Relaxed structures from a DFT study of a Si dangling bond (backed by two Si and one Ge) near the interface of nitrided SiO2 on Si0.75Ge0.25(110) strained to Si

They can include metastable forms and reference structures, such as a clean host or a free molecule. Learned potentials proposed many of the starting structures, and made any amorphous part.

A periodic cell (Ge24H3N8O68Si131, charge -1), relaxed in r2SCAN:
234
Lattice="10.8886 0 0 0 11.5491 0 -0.7137 -0.4219 31.6983" pbc="T T T"
Si 1.349 7.77 0.534
Si 6.488 7.507 0.588
Si 2.537 5.646 0.696
Si 7.74 1.774 0.889
Si 7.896 5.622 0.898
Si 2.808 9.542 0.894
Si 6.573 11.301 0.936
Si 7.901 9.332 1.014
Si 1.23 11.344 1.003
Si 2.323 1.886 1.08
Si 6.528 3.734 1.144
Si 1.067 3.87 1.105
Ge 10.777 7.602 2.616
Si 9.317 1.783 2.715
Si 3.811 5.756 2.742
Ge 5.389 7.54 2.744
Si 9.287 5.697 2.791
Si 3.788 1.747 2.929
Si 10.582 3.77 2.948
Si 3.988 9.471 2.886
Si 9.323 9.509 2.866
Si 5.222 11.425 2.867
Si 10.702 11.408 2.895
Ge 5.097 3.751 2.988
Si 7.944 1.808 4.674
Si 2.506 5.679 4.709
Si 1.133 7.566 4.713
Si 1.149 3.76 4.789
Si 6.624 3.757 4.822
Si 7.981 5.691 4.766
Si 6.585 7.552 4.814
Ge 2.528 9.488 4.782
Ge 7.968 9.492 4.828
Si 1.101 11.402 4.844
Si 6.588 11.453 4.778
Ge 2.468 1.784 4.88
Ge 9.286 1.788 6.677
Si 5.287 3.764 6.748
Si 3.889 5.66 6.652
Si 9.323 5.695 6.698
Si 5.242 7.581 6.737
Si 10.684 7.599 6.683
Ge 3.914 1.813 6.826
Ge 10.704 3.762 6.754
Si 3.901 9.503 6.754
Si 9.312 9.494 6.796
Si 5.281 11.407 6.751
Si 10.662 11.392 6.757
Ge 2.527 5.663 8.633
Si 1.142 7.609 8.634
Si 7.949 1.798 8.673
Si 1.159 3.712 8.72
Si 6.602 3.718 8.679
Ge 7.96 5.675 8.659
Si 6.568 7.611 8.693
Si 2.545 9.487 8.68
Si 7.966 9.502 8.725
Ge 1.153 11.428 8.706
Si 6.615 11.42 8.694
Si 2.525 1.824 8.764
Si 9.308 1.795 10.611
Si -0.183 3.687 10.64
Ge 5.236 3.737 10.635
Si 3.885 5.694 10.594
Ge 9.369 5.667 10.646
Si -0.165 7.633 10.613
Si 5.24 7.596 10.634
Si 3.848 9.474 10.64
Si -0.216 -0.119 10.667
Ge 5.23 -0.129 10.669
Si 3.839 1.808 10.7
Si 9.325 9.512 10.653
Si 7.948 1.795 12.537
Ge 2.492 5.674 12.527
Si 1.172 -0.125 12.575
Si 1.148 3.693 12.573
Si 6.599 3.695 12.586
Ge 7.943 5.667 12.63
Si 1.125 7.633 12.585
Si 6.553 7.601 12.582
Si 2.533 9.515 12.591
Ge 7.969 9.511 12.638
Si 6.586 -0.095 12.655
Si 2.529 1.786 12.655
Ge -0.17 -0.15 14.548
Ge 9.287 1.803 14.506
Si -0.234 3.748 14.465
Si 5.238 3.671 14.486
Ge 3.93 5.657 14.494
Si -0.215 7.599 14.535
Si 5.263 7.645 14.531
Si 3.901 9.557 14.524
Si 5.294 -0.116 14.645
Si 3.868 1.767 14.62
Si 9.339 5.672 14.568
Si 9.316 9.494 14.626
Si 1.107 3.73 16.354
Si 6.539 3.697 16.405
Si 2.501 5.6 16.379
Ge 1.274 7.622 16.413
Si 6.665 7.667 16.424
Si 2.426 1.819 16.516
Ge 7.934 1.791 16.537
Ge 7.914 5.647 16.507
Si 2.588 9.596 16.463
Si 1.109 -0.13 16.562
Si 8.078 9.52 16.639
Si 6.589 -0.195 16.674
Si 3.922 5.649 18.19
Si 5.224 7.572 18.221
Si 5.216 3.727 18.309
Si -0.154 3.783 18.301
Si 9.435 5.709 18.324
Si -0.01 7.515 18.38
Si -0.244 -0.066 18.538
Si 3.748 1.793 18.451
Si 9.348 1.878 18.452
Si 3.803 9.39 18.469
Si 5.081 -0.098 18.56
Si 9.479 9.391 18.61
O 0.966 3.986 19.516
O 6.338 4.018 19.524
H 8.493 1.939 19.671
O 3.198 5.859 19.657
O 5.974 7.456 19.682
O 2.743 8.918 19.661
O 0.733 0.225 19.833
O 9.057 5.942 19.941
N 0.651 7.103 19.991
O 8.625 9.048 19.988
O 5.637 0.418 20.084
N 3.166 1.428 20.116
Si 1.853 8.083 20.758
Si 1.669 1.054 20.851
Si 10.285 6.348 20.966
Si 4.625 1.3 21.051
Si 1.056 3.921 21.141
Si 6.008 4.052 21.12
O 4.964 2.855 21.339
Si 3.448 5.695 21.252
Si 5.923 7.148 21.265
O 0.895 2.347 21.488
N 5.194 5.56 21.54
Si 8.549 8.473 21.511
O 1.11 9.252 21.613
O 2.52 4.427 21.664
N -0.217 4.887 21.815
O 7.426 7.335 21.753
O 7.345 3.581 21.922
N 2.823 7.174 21.917
O 9.841 7.581 21.933
O 2.018 0.125 22.113
O 5.138 8.316 22.079
O 8.306 9.776 22.41
O 4.679 0.661 22.526
O 8.248 0.92 22.547
Si 1.716 10.235 22.74
Si 7.813 2.44 23.009
Si 3.813 8.139 22.997
O 3.087 9.555 23.271
Si 10.022 4.513 23.385
Si 8.053 11.043 23.359
O 9.188 3.109 23.579
Si 5.515 0.769 23.912
O 6.483 2.12 23.945
O 8.995 5.667 23.861
O 0.669 10.443 23.916
O 6.543 11.059 23.955
O 0.492 4.481 24.277
O 4.249 7.575 24.452
O 9.065 10.882 24.597
O 6.76 6.844 24.729
O 4.416 0.684 25.104
Si -0.328 10.637 25.145
Si 8.173 6.17 25.171
Si 5.344 6.985 25.503
O 0.801 6.826 25.614
Si 0.934 5.19 25.658
O 4.822 5.53 25.915
O 9.059 7.315 25.883
O 0.062 0.418 25.982
O 2.402 4.639 26.06
H 7.897 5.044 26.07
O -0.192 9.313 26.07
Si -0.354 7.729 26.375
Si 4.145 -0.067 26.521
O 4.972 10.115 26.501
O -0.238 4.759 26.69
Si 3.838 4.689 26.851
O 5.569 7.748 26.923
O 2.616 11.076 26.925
O 4.655 3.298 27.057
Si -0.425 0.811 27.478
O 8.983 0.157 27.615
Si 5.626 9.191 27.649
O 4.75 0.821 27.714
O -0.442 2.393 27.715
O 7.146 9.7 27.862
O -0.256 7.457 27.963
Si -0.184 3.943 28.074
Si 4.853 2.301 28.327
O 3.587 5.329 28.318
Si 1.912 10.746 28.37
O 0.63 0.16 28.526
O 1.495 9.203 28.609
Si 8.211 10.668 28.591
O 1.278 4.181 28.694
O 9.609 4.553 29.086
O 4.8 9.233 29.062
O 6.209 2.292 29.204
Si 0.71 7.89 29.188
O 9.343 9.726 29.247
O 3.632 2.694 29.29
Si 2.332 5.226 29.355
O 1.782 6.727 29.459
O 2.988 11.067 29.547
O 7.451 0.006 29.703
O 8.604 2.409 30.009
Si 7.265 1.539 30.216
Si 4.01 10.007 30.273
Si 9.123 3.868 30.474
H 2.699 0.964 30.742
N -0.093 8.03 30.712
Si 3.423 3.09 30.848
Si 9.666 9.332 30.783
N 2.646 4.639 30.93
O 8.071 4.831 31.216
O 3.082 9.089 31.238
O 4.988 10.88 31.207
N 2.588 1.731 31.398
O -0.5 3.545 31.401
O 4.872 3.308 31.499
O 8.288 8.908 31.47
O -0.573 10.658 31.471

A periodic cell (Ge24H3N8O68Si131, charge +1), relaxed in r2SCAN:
234
Lattice="10.8886 0 0 0 11.5491 0 -0.7137 -0.4219 31.6983" pbc="T T T"
Si 1.363 7.768 0.488
Si 2.535 5.637 0.653
Si 7.787 1.756 0.849
Si 7.945 5.447 0.87
Si 2.835 9.529 0.866
Si 6.535 11.354 0.918
Si 7.995 9.49 1.02
Si 1.247 11.338 0.976
Si 2.327 1.882 1.061
Si 6.493 3.645 1.137
Si 1.061 3.867 1.08
Si 6.88 7.481 1.196
Ge 10.808 7.622 2.589
Si 9.312 1.789 2.715
Si 3.771 5.703 2.728
Si 9.284 5.753 2.816
Si 3.775 1.749 2.918
Si 10.573 3.776 2.92
Ge 5.279 7.527 2.908
Si 3.947 9.514 2.898
Si 9.374 9.527 2.921
Si 5.227 11.429 2.877
Si 10.735 11.436 2.886
Ge 5.102 3.739 3.003
Si 7.952 1.811 4.684
Si 2.493 5.68 4.716
Si 1.126 7.575 4.719
Si 1.118 3.78 4.79
Si 6.62 3.751 4.836
Si 7.972 5.683 4.786
Ge 2.515 9.498 4.809
Ge 7.972 9.514 4.848
Si 6.582 11.47 4.792
Ge 2.459 1.796 4.874
Si 6.613 7.568 4.908
Si 1.092 11.418 4.861
Ge 9.278 1.794 6.694
Si 3.876 5.664 6.663
Si 9.317 5.703 6.72
Si 10.678 7.603 6.69
Ge 3.898 1.832 6.83
Si 5.28 3.773 6.762
Ge 10.695 3.764 6.767
Si 5.22 7.591 6.784
Si 3.887 9.52 6.777
Si 9.315 9.504 6.82
Si 5.269 11.419 6.76
Si 10.658 11.404 6.775
Ge 2.517 5.671 8.645
Si 1.133 7.617 8.646
Ge 1.145 -0.11 8.725
Si 6.6 -0.116 8.707
Si 7.939 1.806 8.688
Si 1.151 3.723 8.733
Si 6.593 3.726 8.693
Ge 7.952 5.679 8.679
Si 6.566 7.617 8.724
Si 2.529 9.497 8.698
Si 7.953 9.512 8.737
Si 2.516 1.833 8.774
Si 9.3 1.805 10.623
Ge 5.226 3.745 10.647
Si 3.877 5.702 10.607
Si -0.177 7.641 10.621
Si -0.228 -0.109 10.681
Ge 5.219 -0.122 10.682
Si 3.833 1.817 10.709
Si -0.194 3.696 10.65
Ge 9.362 5.676 10.665
Si 5.228 7.604 10.652
Si 3.838 9.483 10.654
Si 9.315 9.523 10.666
Si 7.939 1.803 12.548
Ge 2.482 5.681 12.537
Si 1.164 -0.117 12.585
Si 1.141 3.701 12.58
Si 6.592 3.703 12.595
Ge 7.932 5.674 12.642
Si 1.117 7.641 12.592
Si 6.547 7.609 12.595
Si 2.522 9.523 12.602
Ge 7.96 9.519 12.649
Si 6.58 -0.087 12.665
Si 2.52 1.793 12.661
Ge 9.28 1.809 14.516
Si 5.227 3.676 14.491
Si -0.243 3.753 14.467
Ge 3.924 5.664 14.501
Si -0.222 7.604 14.54
Si 5.254 7.652 14.539
Si 3.894 9.565 14.53
Ge -0.179 -0.143 14.555
Si 3.86 1.772 14.625
Si 9.334 5.678 14.575
Si 9.312 9.5 14.633
Si 5.285 -0.11 14.651
Si 1.101 3.734 16.352
Si 6.532 3.7 16.407
Si 2.492 5.604 16.381
Ge 1.27 7.628 16.413
Si 6.662 7.671 16.425
Si 2.418 1.823 16.519
Ge 7.926 1.795 16.544
Ge 7.906 5.65 16.508
Si 2.58 9.602 16.466
Si 1.101 -0.125 16.566
Si 8.071 9.524 16.642
Si 6.583 -0.191 16.677
Si 3.919 5.651 18.19
Si 5.221 7.573 18.222
Si 5.209 3.727 18.311
Si -0.16 3.785 18.3
Si 9.431 5.711 18.322
Si -0.017 7.518 18.378
Si -0.253 -0.064 18.544
Si 3.742 1.795 18.453
Si 9.342 1.881 18.457
Si 3.802 9.39 18.468
Si 5.074 -0.096 18.561
Si 9.473 9.394 18.614
O 0.97 3.985 19.502
O 6.334 4.016 19.518
H 8.479 1.947 19.67
O 3.194 5.862 19.652
O 5.974 7.457 19.678
O 2.74 8.915 19.652
O 0.733 0.222 19.829
O 9.05 5.947 19.934
N 0.648 7.103 19.982
O 8.62 9.051 19.988
O 5.634 0.419 20.08
N 3.161 1.427 20.115
Si 1.664 1.054 20.85
Si 1.851 8.08 20.75
Si 4.622 1.3 21.049
Si 10.282 6.349 20.958
Si 1.057 3.921 21.129
Si 6.006 4.051 21.117
Si 3.447 5.694 21.248
O 4.964 2.853 21.337
Si 5.923 7.145 21.261
O 0.888 2.348 21.479
N 5.193 5.559 21.535
Si 8.546 8.47 21.511
O 1.11 9.253 21.601
O 2.519 4.426 21.657
N -0.219 4.885 21.797
O 7.427 7.33 21.75
O 7.346 3.58 21.916
N 2.821 7.173 21.911
O 9.842 7.581 21.928
O 2.008 0.13 22.117
O 5.14 8.313 22.077
O 8.304 9.77 22.416
O 4.676 0.657 22.524
O 8.244 0.915 22.543
Si 1.717 10.231 22.729
Si 7.812 2.439 23
Si 3.811 8.14 22.986
O 3.089 9.556 23.265
Si 10.022 4.504 23.363
Si 8.049 11.04 23.355
O 9.188 3.104 23.573
Si 5.518 0.772 23.901
O 6.482 2.123 23.941
O 9.006 5.664 23.851
O 0.67 10.416 23.912
O 6.542 11.059 23.962
O 0.5 4.47 24.251
O 4.243 7.574 24.448
O 9.062 10.883 24.599
O 6.766 6.854 24.712
O 4.42 0.689 25.103
Si 8.174 6.165 25.15
Si -0.329 10.626 25.128
Si 5.347 6.981 25.477
Si 0.944 5.191 25.617
O 0.808 6.827 25.586
O 4.842 5.519 25.894
O 9.059 7.304 25.879
O 0.073 0.404 25.973
O 2.406 4.641 26.047
H 7.887 5.041 26.05
O -0.198 9.312 26.078
Si -0.352 7.721 26.344
Si 4.147 -0.071 26.504
O 4.958 10.102 26.498
O -0.222 4.761 26.664
Si 3.848 4.684 26.817
O 5.564 7.729 26.916
O 2.619 11.08 26.926
O 4.656 3.287 27.036
Si -0.416 0.804 27.456
O 8.981 0.171 27.608
Si 5.631 9.175 27.622
O 4.755 0.8 27.718
O -0.422 2.385 27.706
O 7.152 9.685 27.836
O -0.24 7.432 27.94
Si -0.168 3.939 28.032
Si 4.855 2.29 28.295
O 3.601 5.321 28.297
Si 1.905 10.739 28.353
O 0.621 0.145 28.525
O 1.507 9.192 28.608
Si 8.213 10.659 28.55
O 1.277 4.181 28.695
O 9.616 4.543 29.052
O 4.833 9.219 29.069
O 6.208 2.291 29.192
Si 0.721 7.873 29.151
O 9.347 9.719 29.218
O 3.636 2.684 29.268
Si 2.344 5.224 29.32
O 1.801 6.727 29.47
O 2.968 11.043 29.559
O 7.446 -0.023 29.686
O 8.619 2.374 29.975
Si 7.271 1.516 30.163
Si 4.023 10.006 30.246
Si 9.146 3.83 30.415
H 2.647 0.972 30.698
N -0.089 8.021 30.687
Si 9.686 9.332 30.74
Si 3.416 3.08 30.814
N 2.671 4.646 30.91
O 8.078 4.79 31.177
O 4.993 10.9 31.184
O 3.183 9.045 31.267
N 2.569 1.732 31.369
O -0.502 3.524 31.379
O 8.297 8.918 31.445
O 4.861 3.277 31.493
O -0.566 10.646 31.462

A periodic cell (Ge24H3N8O68Si131, net moment 1 μB), relaxed in r2SCAN:
234
Lattice="10.8886 0 0 0 11.5491 0 -0.7137 -0.4219 31.6983" pbc="T T T"
Si 1.354 7.772 0.512
Si 2.526 5.64 0.676
Si 7.77 1.774 0.866
Si 7.946 5.512 0.906
Si 6.707 7.503 0.937
Si 2.823 9.536 0.878
Si 6.549 11.346 0.925
Si 7.961 9.456 1.02
Si 1.246 11.344 0.986
Si 2.336 1.884 1.075
Si 6.511 3.692 1.142
Si 1.067 3.859 1.097
Ge 10.794 7.611 2.606
Si 9.321 1.784 2.717
Si 3.781 5.723 2.739
Si 9.309 5.707 2.814
Si 3.784 1.747 2.932
Si 10.593 3.764 2.947
Ge 5.307 7.537 2.858
Si 3.959 9.501 2.895
Si 9.354 9.521 2.895
Si 5.227 11.431 2.874
Si 10.727 11.422 2.89
Ge 5.101 3.744 2.998
Si 7.952 1.81 4.68
Si 2.499 5.679 4.72
Si 1.132 7.571 4.719
Si 1.144 3.762 4.801
Si 6.625 3.754 4.831
Si 7.982 5.686 4.776
Ge 2.52 9.497 4.802
Ge 7.972 9.505 4.839
Si 6.589 11.462 4.787
Ge 2.471 1.79 4.888
Si 6.603 7.558 4.861
Si 1.099 11.413 4.857
Ge 9.284 1.791 6.689
Si 3.888 5.662 6.661
Si 9.323 5.699 6.71
Si 10.684 7.602 6.69
Ge 3.914 1.819 6.835
Si 5.288 3.768 6.758
Ge 10.701 3.764 6.766
Si 5.236 7.586 6.764
Si 3.9 9.511 6.767
Si 9.316 9.498 6.808
Si 5.281 11.413 6.76
Si 10.661 11.4 6.769
Ge 2.526 5.667 8.643
Si 1.142 7.613 8.642
Ge 1.153 -0.116 8.717
Si 7.947 1.802 8.684
Si 1.159 3.717 8.73
Si 6.601 3.722 8.689
Ge 7.96 5.677 8.672
Si 6.571 7.613 8.711
Si 2.542 9.492 8.69
Si 7.965 9.507 8.734
Si 6.614 11.424 8.704
Si 2.524 1.829 8.773
Si 9.308 1.799 10.619
Si -0.185 3.691 10.648
Ge 5.235 3.741 10.644
Si 3.885 5.698 10.604
Si -0.167 7.637 10.62
Si 5.237 7.6 10.645
Si 3.848 9.478 10.649
Si -0.218 -0.114 10.676
Ge 5.228 -0.125 10.677
Si 3.839 1.812 10.708
Ge 9.37 5.671 10.658
Si 9.324 9.517 10.661
Si 7.947 1.798 12.545
Ge 2.49 5.677 12.536
Si 1.171 -0.122 12.582
Si 1.148 3.696 12.58
Si 6.599 3.698 12.593
Ge 7.94 5.67 12.639
Si 1.125 7.636 12.591
Si 6.554 7.605 12.591
Si 2.531 9.519 12.598
Ge 7.968 9.515 12.645
Si 6.586 -0.091 12.662
Si 2.528 1.789 12.661
Ge 9.286 1.805 14.513
Si -0.236 3.75 14.469
Si 5.235 3.672 14.491
Ge 3.93 5.659 14.501
Si -0.216 7.601 14.54
Si 5.261 7.647 14.537
Si 3.9 9.56 14.529
Ge -0.172 -0.147 14.554
Si 5.292 -0.114 14.65
Si 3.867 1.768 14.626
Si 9.339 5.674 14.574
Si 9.316 9.496 14.631
Si 1.106 3.731 16.356
Si 6.537 3.697 16.409
Si 2.498 5.6 16.382
Ge 1.273 7.623 16.416
Si 6.665 7.668 16.427
Si 2.424 1.819 16.52
Ge 7.932 1.792 16.542
Ge 7.912 5.647 16.51
Si 2.586 9.597 16.467
Si 1.107 -0.13 16.567
Si 8.076 9.52 16.642
Si 6.588 -0.195 16.678
Si 3.921 5.648 18.193
Si 5.224 7.57 18.224
Si 5.213 3.725 18.313
Si -0.156 3.783 18.303
Si 9.434 5.708 18.326
Si -0.012 7.515 18.381
Si -0.247 -0.067 18.543
Si 3.745 1.792 18.454
Si 9.347 1.878 18.457
Si 3.804 9.388 18.471
Si 5.078 -0.098 18.563
Si 9.477 9.39 18.615
O 0.968 3.985 19.513
O 6.336 4.014 19.525
H 8.488 1.942 19.673
O 3.196 5.858 19.658
O 5.974 7.455 19.685
O 2.743 8.914 19.66
O 0.734 0.221 19.834
O 9.054 5.942 19.94
N 0.65 7.101 19.99
O 8.623 9.048 19.991
O 5.635 0.416 20.085
N 3.163 1.426 20.119
Si 1.852 8.079 20.756
Si 1.666 1.052 20.853
Si 10.284 6.347 20.965
Si 4.623 1.298 21.053
Si 1.056 3.92 21.139
Si 6.006 4.049 21.122
O 4.965 2.851 21.343
Si 3.447 5.692 21.253
Si 5.923 7.144 21.266
O 0.891 2.346 21.487
N 5.193 5.557 21.542
Si 8.548 8.47 21.514
O 1.111 9.251 21.608
O 2.519 4.426 21.665
N -0.218 4.885 21.81
O 7.427 7.331 21.756
O 7.345 3.58 21.924
N 2.822 7.172 21.917
O 9.842 7.579 21.934
O 2.011 0.127 22.12
O 5.14 8.312 22.083
O 8.306 9.771 22.417
O 4.676 0.655 22.528
O 8.245 0.916 22.547
Si 1.716 10.232 22.736
Si 7.812 2.438 23.008
Si 3.812 8.138 22.995
O 3.088 9.555 23.27
Si 10.02 4.507 23.377
Si 8.051 11.04 23.359
O 9.188 3.104 23.58
Si 5.516 0.768 23.909
O 6.482 2.119 23.946
O 8.997 5.663 23.858
O 0.67 10.424 23.917
O 6.542 11.056 23.962
O 0.492 4.477 24.27
O 4.243 7.575 24.455
O 9.063 10.883 24.6
O 6.761 6.852 24.721
O 4.417 0.684 25.106
Si -0.329 10.633 25.137
Si 8.171 6.171 25.161
Si 5.345 6.985 25.493
Si 0.937 5.196 25.64
O 0.802 6.832 25.601
O 4.835 5.526 25.909
O 9.057 7.317 25.875
O 0.068 0.414 25.975
O 2.403 4.648 26.056
H 7.891 5.05 26.066
O -0.197 9.317 26.081
Si -0.356 7.729 26.36
Si 4.143 -0.07 26.514
O 4.965 10.11 26.505
O -0.229 4.768 26.684
Si 3.842 4.69 26.837
O 5.566 7.739 26.923
O 2.615 11.072 26.926
O 4.651 3.294 27.048
Si -0.421 0.811 27.464
O 8.98 0.17 27.608
Si 5.631 9.184 27.638
O 4.743 0.812 27.72
O -0.431 2.392 27.707
O 7.153 9.693 27.847
O -0.256 7.444 27.952
Si -0.172 3.942 28.055
Si 4.849 2.296 28.312
O 3.595 5.33 28.311
Si 1.904 10.739 28.361
O 0.624 0.153 28.523
O 1.496 9.194 28.608
Si 8.213 10.667 28.567
O 1.285 4.174 28.693
O 9.625 4.551 29.081
O 4.825 9.227 29.073
O 6.204 2.29 29.198
Si 0.708 7.88 29.169
O 9.351 9.729 29.227
O 3.633 2.694 29.283
Si 2.337 5.224 29.338
O 1.784 6.724 29.463
O 2.971 11.049 29.556
O 7.447 -0.009 29.691
O 8.609 2.392 29.975
Si 7.268 1.528 30.186
Si 4.017 10.01 30.26
Si 9.138 3.841 30.447
H 2.692 0.97 30.729
N -0.095 8.028 30.7
Si 3.426 3.092 30.836
Si 9.68 9.341 30.758
N 2.657 4.646 30.923
O 8.078 4.801 31.202
O 4.985 10.903 31.194
O 3.151 9.057 31.259
N 2.601 1.731 31.395
O -0.509 3.506 31.4
O 8.29 8.933 31.45
O 4.875 3.315 31.492
O -0.564 10.66 31.463

A periodic cell (Ge24H3N8O68Si131, charge +1), relaxed in HSE06:
234
Lattice="10.8886 0 0 0 11.5491 0 -0.7137 -0.4219 31.6983" pbc="T T T"
Si 1.364 7.773 0.498
Si 2.525 5.64 0.662
Si 7.777 1.75 0.854
Si 7.95 5.432 0.875
Si 2.835 9.53 0.879
Si 6.529 11.345 0.932
Si 8.011 9.501 1.045
Si 1.251 11.341 0.996
Si 2.329 1.887 1.066
Si 1.056 3.869 1.091
Si 6.486 3.638 1.15
Si 6.937 7.47 1.281
Ge 10.815 7.625 2.6
Si 9.305 1.791 2.719
Si 3.764 5.701 2.734
Si 9.28 5.762 2.832
Si 3.776 1.749 2.923
Si 10.565 3.78 2.929
Ge 5.271 7.525 2.94
Si 3.95 9.518 2.907
Si 9.382 9.53 2.943
Si 5.227 11.433 2.889
Si 10.735 11.445 2.898
Ge 5.101 3.742 3.021
Si 7.952 1.813 4.688
Si 2.493 5.681 4.724
Si 1.128 7.573 4.729
Si 1.116 3.782 4.793
Si 6.625 3.754 4.849
Si 7.973 5.687 4.803
Ge 2.514 9.501 4.817
Si 6.582 11.473 4.8
Ge 2.458 1.8 4.88
Si 6.614 7.567 4.927
Ge 7.97 9.519 4.863
Si 1.091 11.421 4.87
Ge 9.279 1.794 6.696
Si 3.879 5.663 6.665
Si 9.322 5.705 6.727
Si 10.679 7.606 6.697
Ge 3.902 1.833 6.835
Si 5.283 3.776 6.769
Ge 10.696 3.765 6.774
Si 5.217 7.592 6.797
Si 3.891 9.522 6.782
Si 9.317 9.504 6.828
Si 5.272 11.421 6.766
Si 10.658 11.404 6.781
Ge 2.518 5.672 8.646
Si 1.136 7.619 8.646
Ge 1.149 -0.109 8.728
Si 7.939 1.806 8.689
Si 1.155 3.721 8.738
Si 6.596 3.725 8.697
Ge 7.953 5.681 8.684
Si 6.566 7.62 8.728
Si 2.533 9.497 8.699
Si 7.955 9.513 8.742
Si 6.604 11.432 8.709
Si 2.518 1.835 8.778
Si 9.302 1.804 10.619
Ge 5.226 3.746 10.649
Si 3.879 5.704 10.605
Si -0.173 7.645 10.62
Si -0.227 -0.109 10.681
Ge 5.219 -0.122 10.681
Si 3.833 1.817 10.71
Si -0.191 3.693 10.651
Ge 9.368 5.677 10.665
Si 5.229 7.605 10.654
Si 3.84 9.48 10.653
Si 9.318 9.523 10.664
Si 7.941 1.802 12.539
Ge 2.481 5.683 12.533
Si 1.168 -0.118 12.58
Si 1.144 3.698 12.578
Si 6.596 3.7 12.593
Ge 7.934 5.674 12.642
Si 1.117 7.644 12.588
Si 6.548 7.609 12.592
Si 2.523 9.523 12.596
Ge 7.961 9.52 12.646
Si 6.582 -0.085 12.661
Si 2.521 1.792 12.659
Ge -0.176 -0.144 14.549
Ge 9.282 1.809 14.505
Si 5.229 3.673 14.484
Si -0.239 3.753 14.463
Ge 3.929 5.663 14.492
Si -0.223 7.605 14.534
Si 5.254 7.655 14.533
Si 3.897 9.566 14.519
Si 5.287 -0.11 14.644
Si 3.863 1.77 14.618
Si 9.339 5.677 14.571
Si 9.312 9.499 14.627
Si 1.107 3.731 16.345
Si 6.531 3.699 16.399
Si 2.493 5.602 16.369
Ge 1.274 7.628 16.401
Si 6.664 7.673 16.414
Si 2.422 1.822 16.507
Ge 7.922 1.792 16.529
Ge 7.905 5.65 16.5
Si 2.582 9.605 16.451
Si 1.107 -0.124 16.557
Si 8.07 9.526 16.632
Si 6.579 -0.195 16.669
Si 3.92 5.647 18.176
Si 5.216 7.571 18.204
Si 5.204 3.72 18.299
Si -0.161 3.784 18.287
Si 9.44 5.715 18.308
Si 3.741 1.789 18.443
Si 9.343 1.881 18.434
Si -0.013 7.522 18.369
Si -0.249 -0.058 18.529
Si 3.799 9.389 18.45
Si 5.067 -0.1 18.551
Si 9.478 9.398 18.596
O 0.949 3.983 19.502
O 6.326 4.007 19.505
H 8.487 1.941 19.648
O 3.194 5.86 19.635
O 2.739 8.913 19.632
O 5.958 7.461 19.662
O 0.72 0.24 19.82
O 9.065 5.942 19.918
N 0.65 7.108 19.971
O 8.623 9.061 19.967
O 5.621 0.409 20.069
N 3.158 1.42 20.099
Si 1.858 8.081 20.734
Si 1.661 1.058 20.84
Si 10.285 6.355 20.945
Si 4.615 1.296 21.036
Si 1.054 3.927 21.125
Si 5.997 4.044 21.1
Si 3.448 5.696 21.229
Si 5.92 7.143 21.24
O 4.952 2.851 21.313
O 0.901 2.355 21.477
N 5.191 5.556 21.513
Si 8.542 8.477 21.485
O 2.514 4.439 21.644
O 1.121 9.25 21.59
O 7.425 7.337 21.719
N -0.217 4.896 21.798
O 7.329 3.571 21.904
N 2.83 7.176 21.891
O 9.835 7.588 21.905
O 2.006 0.127 22.1
O 5.146 8.306 22.067
O 8.297 9.776 22.387
O 4.681 0.667 22.516
O 8.246 0.921 22.532
Si 1.725 10.23 22.715
Si 7.808 2.44 22.989
Si 3.817 8.139 22.97
O 3.096 9.554 23.245
Si 8.053 11.043 23.332
Si 10.015 4.512 23.357
O 9.179 3.115 23.554
Si 5.525 0.772 23.891
O 6.487 2.12 23.936
O 9 5.667 23.854
O 0.688 10.416 23.904
O 6.55 11.063 23.944
O 0.484 4.47 24.256
O 4.248 7.583 24.435
O 9.074 10.875 24.566
O 6.761 6.846 24.729
O 4.434 0.682 25.098
Si -0.326 10.613 25.108
Si 8.167 6.153 25.156
Si 5.338 6.992 25.476
Si 0.933 5.176 25.626
O 0.797 6.808 25.608
O 4.813 5.542 25.901
O 9.052 7.284 25.895
O 0.07 0.384 25.966
H 7.883 5.02 26.046
O -0.206 9.293 26.047
O 2.396 4.629 26.052
Si -0.361 7.713 26.348
Si 4.159 -0.06 26.506
O 4.999 10.134 26.529
O -0.223 4.733 26.674
Si 3.832 4.7 26.825
O 5.551 7.745 26.911
O 2.639 11.058 26.927
O 4.664 3.322 27.055
Si -0.41 0.782 27.451
O 8.991 0.146 27.611
Si 5.64 9.175 27.639
O 4.729 0.838 27.713
O -0.422 2.36 27.713
O -0.253 7.454 27.947
O 7.163 9.661 27.873
Si -0.17 3.913 28.039
Si 4.851 2.315 28.304
O 3.572 5.336 28.3
Si 1.922 10.723 28.351
O 0.637 0.128 28.51
O 1.518 9.181 28.616
Si 8.217 10.654 28.566
O 1.269 4.161 28.709
O 9.614 4.523 29.056
O 4.835 9.208 29.082
O 6.2 2.293 29.204
Si 0.711 7.877 29.16
O 9.35 9.728 29.25
O 3.639 2.712 29.281
Si 2.325 5.217 29.328
O 1.765 6.71 29.483
O 2.976 11.032 29.562
O 7.447 -0.011 29.681
O 8.605 2.381 30
Si 7.262 1.518 30.17
Si 4.022 9.995 30.255
Si 9.144 3.832 30.426
H 2.645 0.981 30.702
N -0.087 8.027 30.703
Si 3.41 3.091 30.827
Si 9.69 9.335 30.766
N 2.659 4.651 30.921
O 8.084 4.802 31.185
O 4.998 10.874 31.198
O 3.18 9.045 31.28
N 2.568 1.738 31.375
O -0.513 3.527 31.397
O 4.849 3.292 31.515
O 8.303 8.917 31.47
O -0.565 10.645 31.491
